Relaxed structures from a DFT study of As on Si's site at the stacking fault on (110) in WSi2 (I4/mmm)

They can include metastable forms and reference structures, such as a clean host or a free molecule. Learned potentials proposed many of the starting structures, and made any amorphous part.

A guest at one site (AsSi87W44), relaxed in r2SCAN:
132
Lattice="9.0289 0 0 4.4602 7.8503 0 -2.2572 0 24.9182" pbc="T T T"
Si 1.114 0.648 1.165
Si 5.629 0.648 1.165
W 3.373 1.962 1.167
W 7.887 1.962 1.167
Si 5.631 3.276 1.165
Si 10.145 3.276 1.165
Si 3.344 4.573 1.165
Si 7.859 4.573 1.165
W 5.602 5.887 1.167
W 10.117 5.887 1.167
Si 7.861 7.202 1.165
Si 12.375 7.202 1.165
W 0.001 -0.001 3.437
W 4.515 -0.001 3.437
Si 2.26 1.314 3.432
Si 6.775 1.314 3.431
Si 4.485 2.61 3.432
Si 9 2.61 3.432
W 2.231 3.924 3.438
W 6.745 3.924 3.438
Si 4.489 5.239 3.431
Si 9.005 5.239 3.432
Si 6.716 6.535 3.431
Si 11.23 6.535 3.432
Si 1.111 0.646 5.698
Si 5.627 0.646 5.694
W 3.373 1.963 5.711
W 7.888 1.962 5.711
Si 5.634 3.277 5.698
Si 10.149 3.278 5.699
Si 3.341 4.57 5.699
Si 7.856 4.57 5.697
W 5.602 5.887 5.71
W 10.118 5.886 5.711
Si 7.865 7.203 5.695
Si 12.379 7.203 5.698
Si 2.26 1.315 7.968
Si 6.775 1.312 7.968
Si 4.488 2.611 7.969
Si 9 2.612 7.97
W 2.23 3.924 7.985
W 6.743 3.923 7.979
Si 4.49 5.236 7.968
Si 9.003 5.233 7.966
Si 6.712 6.533 7.954
Si 11.23 6.537 7.968
W 4.461 7.849 7.984
W 8.977 7.849 7.973
Si 1.133 0.645 10.227
Si 5.661 0.646 10.228
W 3.374 1.964 10.237
W 7.888 1.964 10.237
Si 1.087 3.28 10.236
Si 5.607 3.279 10.233
Si 3.372 4.575 10.225
Si 7.882 4.566 10.237
W 5.61 5.887 10.237
W 10.109 5.891 10.233
Si 3.318 7.207 10.234
Si 7.837 7.169 10.167
As 3.403 0.642 12.469
Si 7.907 0.659 12.473
W 1.116 1.963 12.476
W 5.634 1.966 12.476
Si 3.34 3.331 12.465
Si 7.858 3.282 12.472
Si 5.638 4.567 12.471
Si 10.129 4.572 12.473
W 3.339 5.892 12.475
W 7.86 5.886 12.482
Si 5.532 7.186 12.48
Si 10.14 7.176 12.473
W 6.767 0.006 14.732
Si 0.002 1.313 14.743
Si 2.222 2.62 14.749
Si 6.746 2.617 14.743
W 4.488 3.922 14.727
W 9 3.924 14.729
Si 2.23 5.238 14.743
Si 6.745 5.238 14.743
Si 4.455 6.537 14.749
Si 8.976 6.53 14.748
W 6.714 7.849 14.737
Si 4.531 1.325 14.8
Si -1.147 0.649 17.018
Si 3.365 0.645 17.026
W 1.114 1.962 17.002
W 5.632 1.966 17.009
Si 3.376 3.281 17.018
Si 7.892 3.28 17.016
Si 1.082 4.572 17.016
Si 5.598 4.573 17.017
W 3.343 5.888 16.999
W 7.858 5.889 17.001
Si 5.603 7.203 17.02
Si 10.122 7.204 17.017
W 2.256 0 19.276
W 6.771 0.001 19.276
Si 0.002 1.316 19.284
Si 4.517 1.316 19.285
Si 2.227 2.611 19.284
Si 6.744 2.613 19.289
W 4.487 3.927 19.276
W 9.002 3.926 19.276
Si 2.232 5.241 19.284
Si 6.746 5.241 19.283
Si 4.457 6.536 19.284
Si 8.972 6.536 19.284
W 1.115 1.963 21.547
W 5.629 1.963 21.547
W 3.345 5.888 21.547
W 7.859 5.889 21.547
Si -1.143 0.649 21.551
Si 3.371 0.649 21.551
Si 3.373 3.278 21.551
Si 7.888 3.278 21.552
Si 1.087 4.574 21.551
Si 5.601 4.574 21.551
Si 5.603 7.203 21.551
Si 10.118 7.203 21.551
W 2.257 0 23.816
W 6.772 0 23.816
Si 0.001 1.315 23.817
Si 4.516 1.315 23.818
Si 2.229 2.611 23.817
Si 6.743 2.611 23.817
W 4.487 3.925 23.816
W 9.002 3.925 23.816
Si 2.231 5.24 23.817
Si 6.746 5.24 23.817
Si 4.459 6.536 23.817
Si 8.973 6.536 23.817

A guest at one site (AsSi87W44), relaxed in r2SCAN:
132
Lattice="9.0289 0 0 4.4602 7.8503 0 -2.2572 0 24.9182" pbc="T T T"
Si 1.113 0.647 1.16
Si 5.628 0.648 1.161
W 3.372 1.962 1.166
W 7.887 1.962 1.166
Si 5.631 3.277 1.159
Si 10.145 3.277 1.161
Si 3.344 4.573 1.161
Si 7.86 4.574 1.156
W 5.602 5.887 1.166
W 10.117 5.888 1.167
Si 7.861 7.201 1.161
Si 12.375 7.202 1.161
W 4.513 0 3.439
Si 2.256 1.312 3.425
Si 6.775 1.313 3.428
Si 4.482 2.608 3.423
Si 8.999 2.61 3.429
W 2.23 3.923 3.438
W 6.748 3.927 3.431
Si 4.489 5.241 3.428
Si 9.004 5.24 3.43
Si 6.716 6.534 3.428
Si 11.228 6.534 3.43
W 4.459 7.849 3.439
Si 5.651 3.289 5.646
Si 1.109 0.645 5.694
Si 5.628 0.637 5.693
W 3.37 1.961 5.71
W 7.884 1.963 5.715
Si 10.147 3.277 5.699
Si 3.335 4.578 5.692
Si 7.858 4.572 5.704
W 5.601 5.884 5.715
W 10.115 5.886 5.713
Si 7.862 7.203 5.699
Si 12.377 7.203 5.698
Si 2.21 1.284 7.978
Si 6.814 1.279 7.979
As 4.489 2.615 7.975
Si 8.994 2.625 7.977
W 2.228 3.924 7.985
W 6.753 3.93 7.981
Si 8.996 5.234 7.977
Si 4.479 5.291 7.976
Si 6.725 6.526 7.977
Si 11.221 6.533 7.977
W 4.457 7.849 7.984
W 8.973 7.848 7.983
W 3.373 1.963 10.232
W 7.881 1.965 10.239
Si 1.085 3.28 10.247
Si 7.887 4.575 10.241
W 5.604 5.884 10.235
W 10.116 5.888 10.235
Si 3.318 7.205 10.248
Si 7.834 7.202 10.248
Si 1.139 0.643 10.253
Si 5.657 0.642 10.256
Si 5.631 3.294 10.307
Si 3.367 4.576 10.254
Si 3.398 0.647 12.48
Si 7.913 0.647 12.481
W 1.117 1.962 12.474
W 5.629 1.961 12.487
Si 3.348 3.275 12.478
Si 7.862 3.282 12.479
Si 5.628 4.581 12.495
Si 10.142 4.572 12.477
W 3.346 5.888 12.476
W 7.859 5.888 12.479
Si 5.579 7.204 12.479
Si 10.091 7.202 12.479
W 2.258 0.001 14.732
W 6.773 0 14.73
Si 0.003 1.313 14.741
Si 4.516 1.312 14.744
Si 2.228 2.613 14.741
Si 6.744 2.614 14.743
W 4.488 3.926 14.732
W 9.004 3.926 14.731
Si 2.233 5.238 14.741
Si 6.749 5.238 14.745
Si 4.458 6.539 14.742
Si 8.973 6.539 14.741
Si -1.146 0.647 17.011
Si 3.368 0.647 17.011
W 1.115 1.963 17.001
W 5.63 1.963 17.001
Si 3.376 3.279 17.012
Si 7.892 3.279 17.011
Si 1.084 4.572 17.011
Si 5.598 4.572 17.011
W 3.345 5.888 17.001
W 7.86 5.888 17.001
Si 5.607 7.204 17.011
Si 10.122 7.204 17.011
W 2.257 0 19.274
W 6.772 0 19.274
Si 0.002 1.315 19.277
Si 4.517 1.315 19.278
Si 2.228 2.61 19.278
Si 6.743 2.611 19.278
W 4.487 3.925 19.274
W 9.002 3.925 19.274
Si 2.232 5.24 19.278
Si 6.747 5.24 19.278
Si 4.458 6.536 19.278
Si 8.973 6.536 19.278
Si -1.143 0.648 21.545
Si 3.371 0.648 21.545
W 1.115 1.963 21.545
W 5.629 1.963 21.545
Si 3.373 3.277 21.545
Si 7.888 3.277 21.545
Si 1.087 4.574 21.545
Si 5.601 4.574 21.545
W 3.345 5.888 21.544
W 7.86 5.888 21.545
Si 5.603 7.202 21.545
Si 10.118 7.202 21.545
W 2.257 0 23.815
W 6.771 0 23.814
Si 0.001 1.314 23.812
Si 4.516 1.314 23.812
Si 2.229 2.611 23.811
Si 6.743 2.61 23.812
W 4.487 3.925 23.814
W 9.002 3.925 23.815
Si 2.231 5.239 23.812
Si 6.746 5.24 23.811
Si 4.459 6.536 23.812
Si 8.973 6.536 23.812

A guest at one site (AsSi87W44), relaxed in r2SCAN:
132
Lattice="9.0289 0 0 4.4602 7.8503 0 -2.2572 0 24.9182" pbc="T T T"
Si 1.111 0.646 1.153
Si 5.628 0.649 1.159
W 3.375 1.964 1.161
W 7.886 1.961 1.168
Si 5.631 3.277 1.161
Si 10.145 3.278 1.158
Si 3.345 4.573 1.159
Si 7.857 4.573 1.16
W 5.601 5.888 1.167
W 10.116 5.887 1.168
Si 7.862 7.201 1.158
Si 12.372 7.2 1.155
W 0 0 3.439
W 4.512 0.002 3.441
Si 2.277 1.325 3.379
Si 6.773 1.314 3.43
Si 4.488 2.612 3.435
Si 8.994 2.617 3.424
W 2.231 3.921 3.441
W 6.743 3.924 3.441
Si 4.489 5.239 3.43
Si 9.003 5.239 3.429
Si 6.719 6.527 3.423
Si 11.228 6.534 3.426
As 1.113 0.647 5.705
Si 5.621 0.66 5.705
W 3.381 1.967 5.714
W 7.886 1.962 5.713
Si 5.627 3.274 5.705
Si 10.14 3.333 5.706
Si 3.351 4.56 5.706
Si 7.847 4.566 5.706
W 5.602 5.888 5.712
W 10.117 5.887 5.713
Si 7.907 7.17 5.706
Si 12.329 7.175 5.704
W 4.513 0 7.981
Si 2.277 1.321 8.033
Si 6.773 1.311 7.983
Si 4.489 2.614 7.979
Si 8.995 2.619 7.99
W 2.23 3.921 7.982
W 6.743 3.924 7.982
Si 4.489 5.237 7.984
Si 9.004 5.236 7.984
Si 6.721 6.53 7.989
Si 11.229 6.537 7.987
W 4.461 7.849 7.983
Si 5.654 0.646 10.249
W 3.376 1.965 10.246
W 7.887 1.961 10.237
Si 5.605 3.279 10.247
Si 3.371 4.571 10.25
Si 7.884 4.57 10.249
W 5.601 5.889 10.237
W 10.116 5.887 10.237
Si 7.837 7.203 10.25
Si 1.136 0.644 10.255
Si 1.091 3.279 10.251
Si 3.317 7.203 10.255
Si 3.398 0.646 12.479
Si 7.911 0.648 12.479
W 1.114 1.963 12.478
W 5.63 1.962 12.477
Si 3.346 3.281 12.48
Si 7.861 3.278 12.476
Si 5.628 4.572 12.476
Si 10.142 4.573 12.478
W 3.344 5.888 12.477
W 7.858 5.887 12.477
Si 5.576 7.203 12.478
Si 10.091 7.204 12.477
W 2.258 0 14.73
W 6.772 0 14.73
Si 0.002 1.313 14.74
Si 4.517 1.313 14.739
Si 2.228 2.613 14.74
Si 6.742 2.613 14.739
W 4.488 3.926 14.73
W 9.002 3.926 14.73
Si 2.232 5.238 14.74
Si 6.747 5.238 14.739
Si 4.458 6.538 14.74
Si 8.972 6.538 14.739
Si -1.147 0.647 17.008
Si 3.368 0.647 17.008
W 1.115 1.962 17
W 5.629 1.963 17
Si 3.376 3.279 17.008
Si 7.891 3.279 17.008
Si 1.083 4.572 17.008
Si 5.598 4.572 17.009
W 3.345 5.888 17
W 7.859 5.888 17
Si 5.606 7.204 17.009
Si 10.121 7.204 17.008
W 2.257 0 19.273
W 6.771 0 19.273
Si 0.002 1.315 19.275
Si 4.517 1.315 19.275
Si 2.228 2.611 19.275
Si 6.742 2.611 19.276
W 4.487 3.925 19.273
W 9.001 3.925 19.273
Si 2.232 5.24 19.275
Si 6.747 5.24 19.275
Si 4.458 6.536 19.276
Si 8.972 6.536 19.275
Si -1.143 0.649 21.542
Si 3.371 0.648 21.543
W 1.115 1.963 21.544
W 5.63 1.963 21.544
Si 3.374 3.278 21.542
Si 7.888 3.277 21.543
Si 1.087 4.574 21.543
Si 5.601 4.574 21.543
W 3.345 5.888 21.544
W 7.859 5.888 21.544
Si 5.603 7.202 21.543
Si 10.118 7.202 21.543
W 2.257 0 23.814
W 6.771 0 23.814
Si 0.002 1.315 23.809
Si 4.516 1.315 23.81
Si 2.23 2.612 23.805
Si 6.743 2.611 23.81
W 4.488 3.926 23.815
W 9.002 3.925 23.814
Si 2.231 5.239 23.81
Si 6.746 5.24 23.81
Si 4.459 6.536 23.81
Si 8.972 6.536 23.809

A guest at one site (AsSi87W44), relaxed in r2SCAN:
132
Lattice="9.0289 0 0 4.4602 7.8503 0 -2.2572 0 24.9182" pbc="T T T"
As 1.116 0.649 1.167
Si 5.624 0.661 1.166
W 3.381 1.967 1.168
W 7.887 1.962 1.168
Si 5.625 3.273 1.167
Si 10.137 3.33 1.167
Si 3.353 4.563 1.167
Si 7.85 4.568 1.166
W 5.602 5.888 1.168
W 10.116 5.887 1.168
Si 7.904 7.168 1.167
Si 12.327 7.174 1.166
W 0.001 0 3.438
W 4.512 0.001 3.437
Si 6.774 1.314 3.443
Si 4.489 2.612 3.438
W 2.231 3.922 3.437
W 6.743 3.924 3.437
Si 4.489 5.24 3.443
Si 9.004 5.24 3.444
Si 11.229 6.534 3.447
Si 2.278 1.325 3.494
Si 8.994 2.618 3.45
Si 6.719 6.527 3.45
Si 1.108 0.644 5.719
Si 5.626 0.647 5.713
W 3.376 1.964 5.72
W 7.887 1.961 5.713
Si 5.635 3.279 5.712
Si 10.148 3.28 5.714
Si 3.342 4.571 5.713
Si 7.855 4.571 5.713
W 5.601 5.889 5.713
W 10.116 5.887 5.712
Si 7.865 7.203 5.714
Si 12.375 7.202 5.718
W -0.001 -0.001 7.984
W 4.515 0 7.984
Si 2.26 1.312 7.984
Si 6.774 1.312 7.983
Si 4.487 2.614 7.987
Si 9 2.613 7.983
W 2.23 3.925 7.984
W 6.745 3.925 7.984
Si 4.49 5.237 7.983
Si 9.004 5.237 7.983
Si 6.716 6.538 7.983
Si 11.229 6.537 7.983
Si 1.141 0.646 10.246
Si 5.655 0.646 10.246
W 3.373 1.963 10.239
W 7.888 1.963 10.238
Si 1.09 3.279 10.245
Si 5.605 3.279 10.246
Si 3.371 4.572 10.246
Si 7.885 4.572 10.245
W 5.603 5.888 10.238
W 10.117 5.888 10.239
Si 3.32 7.204 10.245
Si 7.835 7.204 10.245
Si 3.397 0.647 12.473
Si 7.912 0.647 12.472
W 1.114 1.962 12.476
W 5.629 1.962 12.476
Si 3.346 3.279 12.472
Si 7.861 3.279 12.472
Si 5.627 4.572 12.473
Si 10.142 4.572 12.473
W 3.344 5.888 12.476
W 7.859 5.887 12.476
Si 5.576 7.204 12.472
Si 10.091 7.204 12.472
W 2.257 0 14.729
W 6.772 0 14.729
Si 0.002 1.313 14.734
Si 4.516 1.313 14.735
Si 2.227 2.613 14.734
Si 6.742 2.613 14.735
W 4.487 3.926 14.729
W 9.002 3.926 14.729
Si 2.232 5.238 14.735
Si 6.746 5.238 14.735
Si 4.457 6.538 14.735
Si 8.972 6.538 14.735
Si -1.147 0.647 17.003
Si 3.368 0.647 17.003
W 1.115 1.963 16.998
W 5.629 1.963 16.999
Si 3.377 3.279 17.003
Si 7.891 3.279 17.003
Si 1.083 4.572 17.003
Si 5.598 4.572 17.004
W 3.345 5.888 16.999
W 7.859 5.888 16.999
Si 5.606 7.204 17.004
Si 10.12 7.204 17.003
W 2.257 0 19.273
W 6.771 0 19.273
Si 0.002 1.315 19.269
Si 4.516 1.315 19.27
Si 2.229 2.611 19.267
Si 6.742 2.611 19.271
W 4.487 3.925 19.274
W 9.001 3.925 19.273
Si 2.232 5.24 19.27
Si 6.746 5.24 19.27
Si 4.458 6.535 19.271
Si 8.971 6.535 19.27
Si -1.147 0.647 21.533
Si 3.371 0.649 21.539
W 1.118 1.964 21.539
W 5.629 1.961 21.545
Si 3.374 3.277 21.54
Si 7.887 3.278 21.538
Si 1.087 4.573 21.539
Si 5.6 4.573 21.539
W 3.343 5.888 21.545
W 7.858 5.887 21.546
Si 5.604 7.201 21.538
Si 10.114 7.2 21.535
W 2.255 0.002 23.818
W 6.771 0 23.816
Si 0.02 1.325 23.759
Si 4.515 1.314 23.809
Si 2.232 2.613 23.814
Si 6.737 2.618 23.802
W 4.485 3.924 23.818
W 9.002 3.922 23.818
Si 2.231 5.239 23.809
Si 6.746 5.239 23.808
Si 4.462 6.527 23.802
Si 8.972 6.535 23.804

A guest at one site (AsSi87W44), relaxed in r2SCAN:
132
Lattice="9.0289 0 0 4.4602 7.8503 0 -2.2572 0 24.9182" pbc="T T T"
Si 1.113 0.647 1.177
Si 5.632 0.639 1.18
W 3.372 1.962 1.167
W 7.884 1.964 1.166
Si 5.649 3.287 1.224
Si 10.145 3.276 1.173
Si 3.339 4.581 1.18
Si 7.862 4.575 1.168
W 5.603 5.884 1.166
W 10.115 5.887 1.165
Si 7.861 7.202 1.173
Si 12.375 7.202 1.174
W -0.001 -0.001 3.438
W 4.513 0.001 3.439
Si 2.256 1.313 3.448
Si 6.775 1.314 3.445
Si 4.482 2.608 3.45
Si 9 2.61 3.444
W 2.23 3.923 3.439
W 6.748 3.927 3.445
Si 4.489 5.241 3.445
Si 9.005 5.24 3.443
Si 6.716 6.535 3.444
Si 11.229 6.535 3.444
Si 1.11 0.646 5.712
Si 5.625 0.646 5.712
W 3.372 1.962 5.714
W 7.887 1.963 5.714
Si 5.635 3.279 5.713
Si 10.148 3.279 5.712
Si 3.341 4.571 5.712
Si 7.857 4.572 5.716
W 5.603 5.888 5.714
W 10.118 5.888 5.714
Si 7.864 7.203 5.712
Si 12.378 7.204 5.712
W 0 0 7.985
W 4.514 0 7.984
Si 2.259 1.312 7.981
Si 6.774 1.312 7.981
Si 4.485 2.613 7.981
Si 9 2.613 7.981
W 2.23 3.925 7.984
W 6.744 3.925 7.985
Si 4.49 5.237 7.981
Si 9.005 5.237 7.981
Si 6.715 6.538 7.981
Si 11.23 6.538 7.98
Si 1.141 0.646 10.243
Si 5.655 0.646 10.243
W 3.373 1.963 10.238
W 7.887 1.963 10.238
Si 1.09 3.278 10.243
Si 5.604 3.278 10.243
Si 3.371 4.572 10.243
Si 7.885 4.571 10.244
W 5.603 5.888 10.238
W 10.118 5.888 10.238
Si 3.32 7.204 10.243
Si 7.834 7.204 10.243
Si 3.397 0.647 12.47
Si 7.912 0.647 12.47
W 1.114 1.962 12.475
W 5.629 1.962 12.475
Si 3.346 3.279 12.469
Si 7.861 3.279 12.47
Si 5.627 4.572 12.47
Si 10.142 4.572 12.47
W 3.344 5.887 12.475
W 7.859 5.888 12.475
Si 5.576 7.204 12.47
Si 10.091 7.204 12.47
W 2.257 0 14.729
W 6.772 0 14.728
Si 0.002 1.312 14.732
Si 4.516 1.312 14.732
Si 2.228 2.613 14.732
Si 6.742 2.613 14.732
W 4.488 3.926 14.728
W 9.002 3.925 14.729
Si 2.232 5.238 14.732
Si 6.747 5.238 14.732
Si 4.458 6.538 14.732
Si 8.972 6.538 14.732
Si -1.148 0.646 17
Si 3.368 0.646 17.001
W 1.114 1.962 16.999
W 5.629 1.963 16.999
Si 3.377 3.279 17
Si 7.89 3.279 17.001
Si 1.083 4.572 17.001
Si 5.599 4.573 16.997
W 3.345 5.888 16.999
W 7.86 5.888 16.999
Si 5.606 7.204 17.001
Si 10.121 7.204 17.001
W 2.255 0.001 19.274
W 6.77 -0.001 19.275
Si -0.001 1.313 19.264
Si 4.517 1.314 19.268
Si 2.224 2.609 19.263
Si 6.742 2.611 19.269
W 4.49 3.927 19.267
W 9.001 3.923 19.274
Si 2.232 5.242 19.268
Si 6.747 5.241 19.27
Si 4.458 6.535 19.269
Si 8.971 6.535 19.27
Si -1.145 0.648 21.535
Si 3.375 0.64 21.533
W 1.115 1.963 21.546
W 5.627 1.965 21.547
Si 3.392 3.288 21.489
Si 7.887 3.277 21.54
Si 1.081 4.581 21.533
Si 5.604 4.576 21.545
W 3.345 5.885 21.547
W 7.858 5.887 21.548
Si 5.603 7.202 21.54
Si 10.118 7.202 21.539
W 2.257 0 23.816
W 6.771 0 23.816
Si -0.047 1.286 23.816
Si 4.558 1.281 23.816
As 2.23 2.612 23.815
Si 6.739 2.624 23.815
W 4.496 3.93 23.816
W 9.002 3.925 23.816
Si 6.74 5.236 23.816
Si 2.223 5.293 23.816
Si 4.468 6.526 23.815
Si 8.965 6.531 23.815
